Relaxed point defects in Zr2Si2Te3S4 (P-1)

Each is one defect in a periodic cell, named by the atoms that it adds and removes. Nearby atoms may have rearranged, and its site needn't be the most stable one. Unless it was free, the lattice is the bulk crystal's, which may come from another functional.

Zr in place of one Te atom (S24Si12Te17Zr13, charge +2), loosely relaxed in r2SCAN+rVV10:
66
Lattice="0.0099 -12.6625 0.0759 -11.2289 -6.3344 0.0441 4.1745 -5.2241 -13.1491" pbc="T T T"
Si 1.977 -16.156 -13.027
Si 3.134 -9.695 -12.798
Si -4.309 -13.645 -12.736
Si -4.115 -9.783 -12.718
Si -0.706 -19.842 -12.633
Si -0.309 -16.066 -12.489
Si 3.145 -13.582 -12.245
Te 2.922 -7.499 -11.507
Te -4.637 -15.703 -11.354
Te -0.808 -9.361 -11.422
Te -0.748 -13.905 -11.221
Zr -7.092 -22.399 -11.144
Te -4.663 -20.51 -11.105
Te -1.214 -17.964 -11.067
Te -4.714 -11.645 -11.103
Te 2.66 -11.427 -11.025
S -7.354 -9.879 -8.472
S 0.067 -16.227 -8.065
S -3.55 -9.911 -8.06
S 1.956 -6.783 -8.109
S -5.472 -19.311 -7.974
S -3.6 -16.234 -7.955
S -5.428 -13.12 -8.045
S -1.745 -13.045 -7.96
S 1.986 -12.993 -8.033
S 0.136 -9.907 -7.992
S -1.766 -6.766 -8.016
S -7.343 -16.233 -7.94
Zr -7.36 -12.073 -6.761
Zr 1.935 -15.149 -6.727
Zr -5.428 -8.816 -6.734
Zr 0.14 -5.676 -6.658
Zr 2.006 -8.861 -6.577
Zr -7.357 -18.352 -6.493
Zr -3.584 -18.332 -6.498
Zr -5.473 -15.197 -6.526
Zr -1.756 -15.166 -6.534
Zr -3.614 -12.003 -6.55
Zr 0.108 -11.995 -6.535
Zr -1.723 -8.851 -6.548
S -9.156 -10.923 -5.315
S -5.581 -10.921 -5.305
S -7.37 -7.91 -5.319
S 0.191 -14.165 -5.17
S -7.356 -14.038 -5.178
S -3.676 -7.832 -5.186
S 0.14 -7.764 -5.165
S -1.707 -4.634 -5.191
S -9.221 -17.295 -5.062
S -5.487 -17.296 -5.063
S -3.612 -14.113 -5.097
S -1.758 -10.964 -5.093
Te -5.791 -6.586 -1.914
Te -9.467 -12.837 -1.785
Te -2.297 -12.652 -1.783
Te -9.782 -8.742 -1.703
Te -2.504 -4.11 -1.67
Te -6.246 -15.072 -1.597
Te -5.844 -10.512 -1.462
Te -2.281 -8.779 -1.273
Te -10.302 -16.936 -1.01
Si -6.16 -4.597 -0.458
Si -10.091 -10.864 -0.356
Si -2.733 -1.949 -0.39
Si -6.241 -8.38 -0.196
Si -10.213 -14.53 -0.074

Zr in place of one Te atom (S24Si12Te17Zr13, charge +4), loosely relaxed in r2SCAN+rVV10:
66
Lattice="0.0099 -12.6625 0.0759 -11.2289 -6.3344 0.0441 4.1745 -5.2241 -13.1491" pbc="T T T"
Si -0.845 -15.681 -12.863
Si -5.595 -19.429 -12.705
Si -4.701 -13.276 -12.719
Si 2.812 -9.546 -12.679
Si -0.941 -19.621 -12.647
Si 3.34 -13.348 -12.167
Si -4.687 -22.007 -12.075
Te -0.917 -13.521 -11.62
Te -4.861 -15.376 -11.324
Te -1.509 -9.038 -11.284
Te 2.515 -7.412 -11.344
Te -1.56 -17.679 -11.157
Te 2.6 -15.549 -11.056
Te -5.197 -11.486 -10.998
Te 2.283 -11.389 -11.045
Zr -3.743 -19.794 -10.583
S -5.079 -19.69 -8.419
S -1.468 -6.995 -8.18
S 2.234 -13.314 -8.063
S -3.302 -10.187 -8.071
S 0.418 -16.454 -7.997
S -7.112 -16.405 -8.025
S -3.319 -16.415 -8.043
S -5.229 -13.303 -7.981
S -1.489 -13.299 -8.006
S -7.106 -10.177 -8.032
S 0.397 -10.118 -8.038
S 2.28 -6.949 -8.016
Zr -7.193 -18.507 -6.654
Zr -5.196 -9.169 -6.697
Zr -3.275 -5.882 -6.736
Zr 0.417 -5.886 -6.651
Zr -5.216 -15.423 -6.561
Zr -1.453 -15.406 -6.559
Zr -3.346 -12.292 -6.563
Zr 0.368 -12.244 -6.613
Zr -8.945 -9.074 -6.575
Zr -1.474 -9.089 -6.601
Zr -8.991 -15.379 -6.539
Zr -7.084 -12.266 -6.53
S -5.213 -17.63 -5.281
S -6.999 -7.974 -5.315
S -3.4 -7.986 -5.298
S 0.405 -14.345 -5.152
S -1.47 -11.178 -5.152
S -5.2 -11.149 -5.168
S 0.357 -8.009 -5.174
S -1.513 -4.907 -5.242
S -8.926 -17.552 -5.148
S -7.085 -14.384 -5.113
S -3.344 -14.392 -5.112
S -8.99 -11.186 -5.133
Te -6.399 -6.113 -1.999
Te -2.429 -12.62 -1.798
Te -6.371 -10.124 -1.779
Te -10.041 -12.64 -1.574
Te -10.243 -8.482 -1.635
Te -2.873 -4.031 -1.551
Te -6.719 -14.699 -1.417
Te -1.684 -8.802 -1.419
Te -10.254 -16.315 -1.195
Si -6.724 -8.036 -0.395
Si -6.996 -4.308 -0.395
Si -2.934 -1.864 -0.322
Si -10.417 -10.569 -0.243
Si -2.729 -10.795 -0.103

Zr in place of one Te atom (S24Si12Te17Zr13, charge +6), loosely relaxed in r2SCAN+rVV10:
66
Lattice="0.0099 -12.6625 0.0759 -11.2289 -6.3344 0.0441 4.1745 -5.2241 -13.1491" pbc="T T T"
Te -4.307 -17.559 -13.047
Si -0.449 -15.7 -12.967
Si 2.712 -9.817 -12.751
Si -0.705 -19.588 -12.707
Si -4.365 -9.579 -12.118
Si 3.504 -13.441 -11.929
Te -5.723 -11.672 -11.752
Si -5.334 -19.661 -11.746
Te -0.856 -13.613 -11.642
Te 2.687 -7.627 -11.505
Te -4.819 -15.289 -11.356
Te -0.968 -17.575 -11.272
Te -1.077 -8.979 -11.267
Te 2.741 -15.682 -11.015
Te 2.298 -11.475 -10.952
Zr -3.657 -8.043 -9.752
S -3.605 -10.04 -8.255
S -1.797 -6.946 -8.285
S -5.391 -19.597 -8.151
S -3.559 -16.414 -8.084
S 0.243 -16.374 -8.066
S -5.448 -13.246 -8.136
S -1.689 -13.235 -8.115
S 2.07 -13.234 -8.059
S 0.187 -10.046 -8.088
S 2.063 -6.878 -8.12
S -7.321 -16.406 -8.049
S -7.296 -10.046 -8.022
Zr -1.669 -15.365 -6.688
Zr -5.449 -15.342 -6.661
Zr -3.571 -12.288 -6.688
Zr -7.275 -12.192 -6.657
Zr 0.153 -12.184 -6.678
Zr 2.064 -8.977 -6.663
Zr 0.271 -5.783 -6.695
Zr -3.547 -18.461 -6.566
Zr 2.059 -15.316 -6.56
Zr -5.482 -9.028 -6.576
Zr -1.643 -9.021 -6.625
Zr -7.395 -18.444 -6.55
S -5.366 -11.145 -5.258
S -1.749 -11.118 -5.279
S -3.551 -7.959 -5.277
S 0.147 -7.925 -5.265
S -1.679 -4.827 -5.308
S -5.425 -17.466 -5.216
S -9.193 -17.449 -5.161
S -7.29 -14.284 -5.193
S -3.549 -14.299 -5.23
S 0.144 -14.272 -5.208
S -9.184 -11.148 -5.201
S -7.275 -7.927 -5.199
Te -10.072 -9.046 -1.989
Te -6.137 -6.189 -2.016
Te -6.054 -10.257 -1.866
Te -1.964 -12.623 -1.84
Te -2.769 -4.085 -1.711
Te -6.428 -14.959 -1.537
Te -1.266 -8.639 -1.281
Te -9.509 -15.506 -1.047
Si -6.491 -8.167 -0.524
Si -2.727 -1.881 -0.487
Si -6.599 -4.478 -0.261
Si -10.482 -10.742 -0.219
Si -2.342 -10.735 -0.22
Si -8.744 -8.209 -0.009

Zr in place of one Te atom (S24Si12Te17Zr13, charge -2), relaxed in r2SCAN+rVV10:
66
Lattice="0.0099 -12.6625 0.0759 -11.2289 -6.3344 0.0441 4.1745 -5.2241 -13.1491" pbc="T T T"
Si -5.551 -19.584 -12.827
Si -0.635 -15.844 -12.844
Si -4.521 -13.527 -12.796
Si 3.017 -9.613 -12.812
Si -0.71 -19.631 -12.656
Si 3.348 -13.381 -12.571
Si -4.378 -9.49 -12.02
Te -4.69 -15.704 -11.541
Te -0.915 -13.748 -11.499
Te 2.924 -7.438 -11.534
Te -1.198 -17.676 -11.189
Te 2.706 -15.489 -11.236
Te 2.418 -11.434 -11.21
Te -0.941 -8.978 -11.194
Te -4.808 -11.792 -11.045
Zr -3.506 -8.053 -9.566
S -5.35 -19.482 -8.258
S -3.507 -10.131 -8.259
S -1.668 -6.826 -8.279
S -7.287 -10.085 -8.075
S 0.284 -10.064 -8.07
S 2.117 -6.893 -8.052
S -7.245 -16.326 -7.979
S -3.505 -16.324 -8.018
S 0.227 -16.333 -7.994
S -5.41 -13.216 -7.982
S -1.618 -13.174 -8.012
S 2.087 -13.225 -8.039
Zr -5.355 -8.969 -6.792
Zr -1.687 -8.977 -6.771
Zr 0.213 -5.909 -6.717
Zr -7.266 -18.532 -6.646
Zr -3.497 -18.444 -6.562
Zr -1.657 -15.258 -6.576
Zr 0.202 -12.117 -6.55
Zr -3.489 -11.992 -6.607
Zr 2.082 -2.689 -6.636
Zr -9.117 -15.342 -6.523
Zr -5.358 -15.264 -6.542
Zr -7.228 -12.135 -6.541
S -3.538 -7.955 -5.3
S -1.653 -4.825 -5.266
S -5.373 -17.496 -5.19
S -9.185 -11.138 -5.169
S -5.397 -11.049 -5.189
S -7.221 -7.954 -5.245
S 0.197 -7.961 -5.227
S -9.076 -17.485 -5.119
S -7.252 -14.266 -5.095
S 0.226 -14.266 -5.131
S -3.5 -14.236 -5.125
S -1.614 -11.041 -5.15
Te -2.179 -12.582 -1.865
Te -9.904 -12.864 -1.819
Te -6.169 -10.28 -1.783
Te -10.024 -8.646 -1.762
Te -6.092 -6.187 -1.802
Te -2.151 -8.532 -1.6
Te -2.692 -3.974 -1.644
Te -6.412 -14.922 -1.433
Te -9.923 -16.629 -0.913
Si -10.248 -10.809 -0.48
Si -6.53 -8.212 -0.386
Si -2.726 -1.808 -0.374
Si -2.589 -10.641 -0.305
Si -6.629 -4.376 -0.128

Zr in place of one Te atom (S24Si12Te17Zr13, charge -4), loosely relaxed in r2SCAN+rVV10:
66
Lattice="0.0099 -12.6625 0.0759 -11.2289 -6.3344 0.0441 4.1745 -5.2241 -13.1491" pbc="T T T"
Si -5.543 -19.477 -12.911
Si -0.664 -15.8 -12.802
Si -4.537 -13.503 -12.802
Si 2.971 -9.561 -12.794
Si -0.755 -19.602 -12.611
Si 3.363 -13.343 -12.591
Si -4.531 -22.036 -11.88
Te -4.709 -15.713 -11.596
Te -0.967 -13.693 -11.474
Te 2.879 -7.386 -11.508
Te 2.72 -15.455 -11.226
Te 2.424 -11.409 -11.203
Te -1.003 -8.983 -11.201
Te -1.215 -17.642 -11.139
Te -4.835 -11.75 -11.067
Zr -3.426 -8.042 -9.441
S -5.413 -19.558 -8.302
S -1.543 -6.883 -8.275
S -3.449 -10.188 -8.248
S -3.462 -16.346 -8.076
S -7.253 -10.124 -8.087
S 0.318 -10.099 -8.078
S -7.202 -16.359 -8.006
S 0.259 -16.386 -7.987
S -5.365 -13.251 -7.978
S 2.116 -13.263 -8.039
S -1.586 -13.228 -7.992
S 2.141 -6.923 -8.014
Zr -5.278 -8.997 -6.805
Zr -1.676 -8.995 -6.752
Zr -3.495 -5.94 -6.841
Zr -7.071 -18.584 -6.669
Zr 0.117 -5.939 -6.668
Zr -5.319 -15.359 -6.556
Zr -1.627 -15.356 -6.557
Zr -7.223 -12.179 -6.558
Zr 0.282 -12.163 -6.573
Zr -3.452 -12.052 -6.595
Zr -9.081 -9.045 -6.611
Zr -9.092 -15.383 -6.531
S -7.177 -7.987 -5.25
S -3.509 -7.964 -5.276
S -5.308 -17.504 -5.185
S -9.139 -11.15 -5.179
S -5.354 -11.093 -5.197
S -1.579 -11.088 -5.156
S 0.23 -8.006 -5.202
S -1.672 -4.825 -5.24
S -9.032 -17.513 -5.143
S -7.212 -14.312 -5.111
S -3.47 -14.283 -5.132
S 0.273 -14.301 -5.147
Te -10.118 -12.792 -1.912
Te -2.262 -12.535 -1.843
Te -6.121 -10.204 -1.792
Te -10.055 -8.582 -1.764
Te -6.228 -6.087 -1.786
Te -2.238 -8.48 -1.564
Te -2.748 -3.921 -1.624
Te -6.472 -14.834 -1.392
Te -9.934 -16.558 -0.961
Si -10.317 -10.76 -0.511
Si -6.549 -8.145 -0.388
Si -2.77 -14.425 -0.267
Si -2.623 -10.594 -0.262
Si -6.782 -4.286 -0.071

Zr in place of one Te atom (S24Si12Te17Zr13, charge -3, atomic moments summing to 0.6 μB), loosely relaxed in r2SCAN+rVV10:
66
Lattice="0.0099 -12.6625 0.0759 -11.2289 -6.3344 0.0441 4.1745 -5.2241 -13.1491" pbc="T T T"
Si -5.569 -19.5 -12.872
Si -0.667 -15.804 -12.811
Si -4.543 -13.521 -12.803
Si 2.963 -9.574 -12.794
Si -0.757 -19.598 -12.611
Si 3.334 -13.348 -12.571
Si -4.49 -22.09 -11.892
Te -4.717 -15.722 -11.584
Te -0.962 -13.689 -11.497
Te 2.882 -7.394 -11.518
Te 2.698 -15.462 -11.218
Te 2.395 -11.407 -11.196
Te -0.993 -8.983 -11.202
Te -1.222 -17.639 -11.142
Te -4.838 -11.775 -11.057
Zr -3.438 -8.052 -9.489
S -5.382 -19.524 -8.285
S -1.563 -6.862 -8.279
S -3.454 -10.176 -8.24
S -3.46 -16.347 -8.063
S -7.246 -10.113 -8.089
S 0.313 -10.085 -8.083
S 0.267 -16.374 -7.992
S -7.201 -16.347 -8.004
S 2.12 -13.253 -8.044
S -5.363 -13.242 -7.98
S -1.583 -13.215 -8.007
S 2.15 -6.913 -8.03
Zr -5.297 -8.995 -6.804
Zr -3.48 -5.891 -6.768
Zr -7.14 -18.561 -6.661
Zr -1.659 -8.994 -6.748
Zr 0.183 -5.924 -6.681
Zr -5.312 -15.333 -6.561
Zr -1.623 -15.327 -6.57
Zr -7.205 -12.169 -6.554
Zr 0.266 -12.152 -6.58
Zr -3.447 -12.045 -6.595
Zr -9.089 -9.041 -6.608
Zr -9.086 -15.37 -6.538
S -7.177 -7.978 -5.256
S -3.509 -7.973 -5.286
S -1.646 -4.829 -5.258
S -5.321 -17.509 -5.195
S 0.272 -14.291 -5.152
S -9.138 -11.149 -5.175
S -5.352 -11.083 -5.197
S -1.574 -11.081 -5.153
S 0.238 -7.998 -5.213
S -9.035 -17.508 -5.144
S -7.21 -14.304 -5.115
S -3.465 -14.274 -5.133
Te -10.072 -12.821 -1.881
Te -2.255 -12.545 -1.846
Te -6.142 -10.224 -1.792
Te -10.064 -8.61 -1.762
Te -6.218 -6.106 -1.803
Te -2.227 -8.495 -1.569
Te -2.764 -3.934 -1.619
Te -6.49 -14.837 -1.378
Te -9.952 -16.577 -0.923
Si -10.319 -10.783 -0.5
Si -6.558 -8.158 -0.4
Si -2.772 -14.432 -0.273
Si -2.625 -10.607 -0.268
Si -6.753 -4.308 -0.089

Si in place of one Zr atom (S24Si13Te18Zr11, charge -1, atomic moments summing to 0.6 μB), loosely relaxed in r2SCAN+rVV10:
66
Lattice="0.0099 -12.6625 0.0759 -11.2289 -6.3344 0.0441 4.1745 -5.2241 -13.1491" pbc="T T T"
Si 3.115 -9.652 -12.764
Si -4.363 -22.314 -12.67
Si -0.631 -15.977 -12.735
Si -4.412 -13.451 -12.686
Si 3.076 -13.458 -12.692
Si -0.663 -19.783 -12.649
Te 2.934 -7.505 -11.455
Te -4.561 -20.172 -11.356
Te -4.604 -15.605 -11.383
Te 2.875 -15.605 -11.375
Te -0.807 -13.831 -11.423
Te -0.871 -9.271 -11.417
Te 2.63 -11.524 -11.156
Te -1.1 -17.846 -11.116
Te -4.841 -11.526 -11.135
S -5.403 -13.166 -7.954
S 2.085 -13.165 -7.953
S 0.211 -9.997 -7.959
S -1.653 -6.828 -7.988
S 2.093 -6.811 -7.973
S -7.256 -16.337 -7.913
S -3.527 -16.341 -7.915
S 0.238 -16.31 -7.917
S -1.663 -13.141 -7.933
S -7.131 -9.91 -7.87
S -3.686 -9.91 -7.872
S -5.403 -19.653 -7.793
Zr -1.709 -8.945 -6.55
Zr -3.56 -5.818 -6.554
Zr 0.214 -5.774 -6.554
Zr -7.26 -18.465 -6.466
Zr -5.397 -15.266 -6.493
Zr -1.647 -15.278 -6.493
Zr -7.244 -12.065 -6.51
Zr -3.542 -12.089 -6.519
Zr 0.219 -12.109 -6.516
Zr -9.095 -8.932 -6.513
Si -5.403 -8.942 -6.53
Zr 2.083 -8.929 -6.534
S -5.393 -10.896 -5.19
S -7.119 -7.977 -5.184
S -3.677 -7.973 -5.192
S -9.133 -17.404 -5.052
S -7.267 -14.2 -5.068
S -3.536 -14.211 -5.066
S 0.225 -14.215 -5.066
S -9.149 -11.05 -5.077
S -1.653 -11.047 -5.087
S 0.197 -7.899 -5.113
S -1.666 -4.737 -5.136
S -5.396 -17.373 -5.041
Te -9.679 -12.705 -1.87
Te -2.191 -12.696 -1.875
Te -5.953 -6.366 -1.92
Te -2.433 -8.614 -1.657
Te -2.496 -4.051 -1.653
Te -9.975 -16.723 -1.559
Te -6.174 -14.948 -1.607
Te -6.233 -10.38 -1.63
Te -9.932 -8.617 -1.642
Si -6.384 -4.437 -0.375
Si -10.157 -14.575 -0.253
Si -10.121 -10.77 -0.337
Si -2.634 -10.762 -0.34
Si -6.423 -8.24 -0.311
Si -2.68 -1.906 -0.342

Si in place of one Te atom (S24Si13Te17Zr12, charge +2), relaxed in r2SCAN+rVV10:
66
Lattice="0.0099 -12.6625 0.0759 -11.2289 -6.3344 0.0441 4.1745 -5.2241 -13.1491" pbc="T T T"
Si 3.119 -9.742 -12.822
Si 3.342 -13.416 -12.701
Si -4.556 -13.344 -12.666
Si -4.228 -22.204 -12.598
Si -0.75 -19.845 -12.598
Si -0.49 -16.015 -12.575
Si 3.687 -15.809 -12.621
Te 2.881 -7.555 -11.557
Te -5.644 -11.238 -11.364
Te -4.444 -20.078 -11.296
Te -4.736 -15.435 -11.28
Te -0.716 -13.871 -11.285
Te -0.851 -9.34 -11.342
Te -1.143 -17.902 -11.055
Te 2.696 -11.592 -11.123
S -5.427 -13.155 -7.961
S -7.288 -9.975 -7.975
S -3.552 -9.974 -7.956
S -1.683 -6.838 -7.956
S 2.063 -6.82 -7.972
S -5.42 -19.474 -7.86
S -7.298 -16.326 -7.897
S -3.543 -16.338 -7.919
S 0.207 -16.311 -7.932
S -1.669 -13.132 -7.92
S 2.069 -13.141 -7.923
S 0.202 -9.991 -7.922
Zr -5.42 -15.269 -6.501
Zr -1.675 -15.266 -6.505
Zr 2.071 -15.26 -6.502
Zr -7.294 -12.092 -6.52
Zr -3.56 -12.101 -6.529
Zr 0.194 -12.102 -6.474
Zr -5.428 -8.941 -6.508
Zr -1.681 -8.936 -6.496
Zr 2.069 -8.926 -6.509
Zr 0.198 -5.766 -6.547
Zr -7.285 -18.439 -6.433
Zr -3.54 -18.433 -6.445
S -7.282 -14.196 -5.057
S -3.555 -14.226 -5.086
S 0.19 -14.227 -5.058
S -5.423 -11.062 -5.078
S -1.693 -11.054 -5.06
S -9.158 -11.034 -5.08
S -7.305 -7.901 -5.078
S -3.561 -7.888 -5.066
S 0.195 -7.873 -5.078
S -1.666 -4.712 -5.129
S -9.157 -17.378 -5.004
S -5.414 -17.363 -5.016
Te -2.516 -12.889 -2.082
Te -9.255 -12.539 -1.868
Te -5.89 -6.473 -1.855
Te -9.873 -8.595 -1.7
Te -2.554 -4.199 -1.67
Te -6.232 -15.082 -1.596
Te -2.234 -8.757 -1.613
Te -10.051 -16.633 -1.432
Te -6.132 -10.308 -1.427
Si -2.584 -11.005 -0.464
Si -2.804 -2.031 -0.421
Si -9.91 -14.297 -0.257
Si -10.086 -10.716 -0.335
Si -6.265 -4.553 -0.339
Si -6.433 -8.186 -0.097

Si in place of one S atom (S23Si13Te18Zr12, charge +2), relaxed in r2SCAN+rVV10:
66
Lattice="0.0099 -12.6625 0.0759 -11.2289 -6.3344 0.0441 4.1745 -5.2241 -13.1491" pbc="T T T"
Si 3.106 -9.663 -12.74
Si -4.268 -22.266 -12.61
Si -0.668 -19.809 -12.643
Si -0.582 -16.039 -12.574
Si -4.463 -13.517 -12.548
Si 3.213 -13.424 -12.417
Te 2.969 -7.493 -11.456
Te -0.777 -9.303 -11.413
Te -4.348 -20.133 -11.3
Te -4.644 -15.661 -11.268
Te -0.775 -13.898 -11.263
Te -1.123 -17.929 -11.039
Te 2.592 -11.449 -11.033
Te 2.758 -15.568 -10.915
Te -4.698 -11.426 -10.934
Si -6.703 -10.455 -9.35
S 1.933 -6.869 -8.154
S -5.276 -13.237 -8.104
S -3.37 -10.003 -8.056
S -5.418 -19.381 -8.041
S -7.299 -16.306 -7.984
S -3.521 -16.301 -7.967
S 1.986 -13.159 -7.954
S 0.191 -9.979 -7.989
S -1.698 -6.811 -8.03
S 0.161 -16.203 -7.93
S -1.674 -13.122 -7.911
Zr -7.282 -12.183 -6.959
Zr -5.287 -8.887 -6.834
Zr 0.205 -5.744 -6.658
Zr -7.301 -18.448 -6.562
Zr -5.456 -15.284 -6.553
Zr 2.071 -8.916 -6.582
Zr -3.545 -18.391 -6.513
Zr -1.779 -15.25 -6.481
Zr -3.535 -12.084 -6.521
Zr 0.151 -11.982 -6.507
Zr -1.659 -8.856 -6.526
Zr 1.798 -15.097 -6.355
S -9.015 -11.032 -5.387
S -5.577 -10.98 -5.444
S -7.243 -8.001 -5.375
S -7.276 -14.083 -5.254
S -3.624 -7.898 -5.211
S -1.68 -4.722 -5.17
S -9.135 -17.358 -5.084
S -5.45 -17.384 -5.092
S -3.61 -14.178 -5.062
S -1.707 -10.997 -5.065
S 0.236 -7.811 -5.139
S 0.096 -14.145 -4.956
Te -9.659 -12.746 -1.791
Te -2.093 -12.709 -1.795
Te -5.905 -6.48 -1.848
Te -2.471 -4.082 -1.655
Te -6.188 -15.031 -1.605
Te -9.863 -8.649 -1.56
Te -6.18 -10.385 -1.462
Te -2.311 -8.668 -1.368
Te -10.063 -16.764 -1.348
Si -6.292 -4.514 -0.362
Si -10.118 -10.817 -0.267
Si -2.677 -1.953 -0.329
Si -2.574 -10.872 -0.199
Si -10.066 -14.574 -0.108
Si -6.404 -8.245 -0.138

Si in place of one S atom (S23Si13Te18Zr12, charge +4), loosely relaxed in r2SCAN+rVV10:
66
Lattice="0.0099 -12.6625 0.0759 -11.2289 -6.3344 0.0441 4.1745 -5.2241 -13.1491" pbc="T T T"
Si -4.163 -9.785 -12.861
Si -4.437 -13.631 -12.668
Si 3.085 -9.705 -12.697
Si -0.65 -19.822 -12.587
Si -0.599 -16.067 -12.644
Si 2.989 -13.463 -12.495
Te -0.775 -13.915 -11.351
Te -0.82 -9.337 -11.391
Te 2.996 -7.526 -11.422
Te -4.622 -15.693 -11.278
Te -4.543 -20.446 -11.196
Te 2.717 -15.628 -11.098
Te -4.591 -11.55 -11.075
Te -1.152 -17.915 -11.044
Te 2.558 -11.519 -11.02
Si -6.131 -9.553 -9.971
S -5.404 -19.374 -8.009
S -7.317 -16.269 -7.981
S -3.537 -16.259 -7.993
S -5.499 -13.089 -7.97
S -1.703 -13.094 -7.968
S -3.453 -9.932 -8.047
S 0.195 -9.925 -8.026
S -1.651 -6.758 -8.008
S 2.105 -6.731 -7.974
S 0.226 -16.196 -7.878
S 1.991 -13.181 -7.923
Zr -5.237 -8.788 -6.674
Zr -7.323 -18.403 -6.551
Zr -5.418 -15.283 -6.581
Zr -3.576 -12.041 -6.563
Zr 0.113 -11.979 -6.557
Zr 2.034 -8.941 -6.581
Zr -1.627 -8.848 -6.56
Zr 0.213 -5.696 -6.559
Zr -3.498 -18.338 -6.524
Zr -1.769 -15.2 -6.513
Zr -7.308 -12.293 -6.372
Zr 1.796 -15.072 -6.262
S -5.495 -10.899 -5.275
S -7.247 -7.947 -5.312
S -3.566 -7.819 -5.16
S -9.161 -17.342 -5.089
S -5.44 -17.345 -5.112
S -3.606 -14.148 -5.108
S -9.118 -10.97 -5.122
S -1.722 -10.971 -5.104
S 0.207 -7.831 -5.125
S -1.699 -4.658 -5.147
S -7.292 -14.258 -5.009
S 0.045 -14.064 -4.961
Te -2.107 -12.804 -1.861
Te -5.871 -6.508 -1.943
Te -9.592 -12.889 -1.662
Te -6.171 -14.985 -1.554
Te -9.927 -8.781 -1.606
Te -2.504 -4.119 -1.601
Te -6.184 -10.443 -1.543
Te -2.353 -8.684 -1.546
Te -10.06 -16.89 -1.418
Si -2.616 -10.894 -0.38
Si -6.161 -4.529 -0.439
Si -2.661 -1.974 -0.287
Si -10.143 -10.906 -0.228
Si -6.385 -8.289 -0.239
Si -10.264 -14.746 -0.124

Si in place of one S atom (S23Si13Te18Zr12, charge +6, atomic moments summing to 1.2 μB), loosely relaxed in r2SCAN+rVV10:
66
Lattice="0.0099 -12.6625 0.0759 -11.2289 -6.3344 0.0441 4.1745 -5.2241 -13.1491" pbc="T T T"
Si -4.44 -13.352 -12.771
Si -4.316 -22.334 -12.677
Si -0.672 -15.933 -12.665
Si -0.591 -19.648 -12.566
Si 3.17 -9.605 -12.635
Si 2.89 -13.269 -12.543
Te -4.472 -15.469 -11.375
Te -0.919 -13.74 -11.434
Te -0.811 -9.164 -11.373
Te 3.144 -7.403 -11.396
Te -4.58 -20.26 -11.165
Te -1.241 -17.758 -11.056
Te 2.553 -15.294 -11.051
Te -4.846 -11.505 -11.148
Te 2.421 -11.374 -11.028
Si -6.707 -20.707 -9.368
S -5.375 -13.218 -8.051
S -7.157 -9.953 -8.089
S 2.117 -6.851 -8.071
S -3.412 -16.452 -7.957
S -7.278 -16.423 -8.002
S -1.619 -13.172 -8.021
S 2.048 -13.19 -7.96
S -3.566 -9.953 -7.986
S 0.215 -10.028 -8.005
S -1.654 -6.795 -7.97
S 0.298 -16.331 -7.941
Zr -5.347 -15.388 -6.655
Zr -1.585 -15.243 -6.555
Zr -7.238 -12.265 -6.59
Zr -3.49 -12.195 -6.62
Zr -1.646 -8.94 -6.579
Zr 2.054 -8.933 -6.608
Zr 0.334 -5.791 -6.595
Zr 2.071 -15.256 -6.45
Zr 0.157 -12.096 -6.529
Zr -7.472 -18.378 -6.434
Zr -5.352 -9.171 -6.377
Zr -3.236 -5.672 -6.356
S -5.389 -17.51 -5.229
S -7.213 -14.282 -5.173
S -3.525 -14.265 -5.165
S -7.193 -7.88 -5.202
S -3.549 -7.885 -5.159
S 0.223 -14.225 -5.064
S -5.38 -11.183 -5.087
S -9.034 -11.083 -5.139
S -1.681 -11.069 -5.132
S 0.254 -7.919 -5.143
S -9.168 -17.372 -5.029
S -1.494 -4.681 -5.042
Te -5.815 -6.231 -1.94
Te -1.979 -12.646 -1.815
Te -9.542 -12.801 -1.702
Te -10.013 -8.729 -1.669
Te -6.047 -14.866 -1.573
Te -6.214 -10.331 -1.623
Te -2.443 -8.526 -1.591
Te -2.471 -3.934 -1.534
Te -10.064 -16.665 -1.439
Si -2.663 -10.733 -0.409
Si -6.432 -8.111 -0.41
Si -10.066 -10.842 -0.261
Si -6.294 -4.347 -0.349
Si -2.577 -1.768 -0.211
Si -10.304 -14.563 -0.088

Si in place of one S atom (S23Si13Te18Zr12, charge -2), loosely relaxed in r2SCAN+rVV10:
66
Lattice="0.0099 -12.6625 0.0759 -11.2289 -6.3344 0.0441 4.1745 -5.2241 -13.1491" pbc="T T T"
Si -4.374 -22.32 -12.692
Si -0.661 -19.804 -12.664
Si -0.621 -15.986 -12.717
Si -4.413 -13.469 -12.695
Si 3.095 -9.67 -12.728
Si 3.059 -13.451 -12.603
Te -4.54 -20.184 -11.364
Te -4.603 -15.613 -11.377
Te -0.83 -13.846 -11.399
Te -0.882 -9.296 -11.437
Te 2.906 -7.514 -11.431
Te 2.857 -15.622 -11.333
Te -4.838 -11.534 -11.152
Te -1.083 -17.875 -11.115
Te 2.68 -11.529 -11.027
Si 2.089 -13.144 -8.25
S -7.253 -16.271 -7.959
S 0.166 -16.343 -7.975
S -1.71 -13.171 -7.971
S -7.207 -10.033 -8.008
S -3.514 -9.995 -7.971
S 0.209 -9.936 -8.013
S -1.669 -6.83 -7.977
S 2.078 -6.791 -7.99
S -5.354 -19.502 -7.923
S -3.539 -16.337 -7.928
S -5.402 -13.163 -7.939
Zr -7.349 -18.484 -6.576
Zr 2.094 -15.176 -6.646
Zr 0.304 -12.149 -6.635
Zr 2.086 -8.946 -6.577
Zr 0.222 -5.744 -6.555
Zr -3.539 -18.447 -6.468
Zr -5.413 -15.284 -6.489
Zr -1.646 -15.257 -6.521
Zr -7.289 -12.075 -6.51
Zr -3.512 -12.107 -6.513
Zr -1.637 -8.969 -6.534
Zr -5.41 -8.931 -6.549
S -9.141 -17.364 -5.095
S -5.411 -17.383 -5.068
S -7.29 -14.22 -5.078
S -3.524 -14.223 -5.067
S 0.208 -14.226 -5.119
S -5.407 -11.058 -5.096
S -1.651 -11.062 -5.11
S -9.155 -11.015 -5.114
S -7.268 -7.914 -5.148
S -3.538 -7.891 -5.102
S 0.217 -7.899 -5.121
S -1.653 -4.723 -5.139
Te -9.729 -12.712 -1.855
Te -2.202 -12.692 -1.869
Te -5.964 -6.383 -1.932
Te -10.009 -16.706 -1.559
Te -6.175 -14.953 -1.623
Te -6.214 -10.394 -1.62
Te -9.94 -8.631 -1.643
Te -2.435 -8.58 -1.584
Te -2.48 -4.065 -1.648
Si -6.395 -4.445 -0.397
Si -10.144 -10.772 -0.317
Si -2.623 -10.76 -0.316
Si -6.419 -8.252 -0.305
Si -2.674 -1.919 -0.341
Si -10.19 -14.574 -0.222
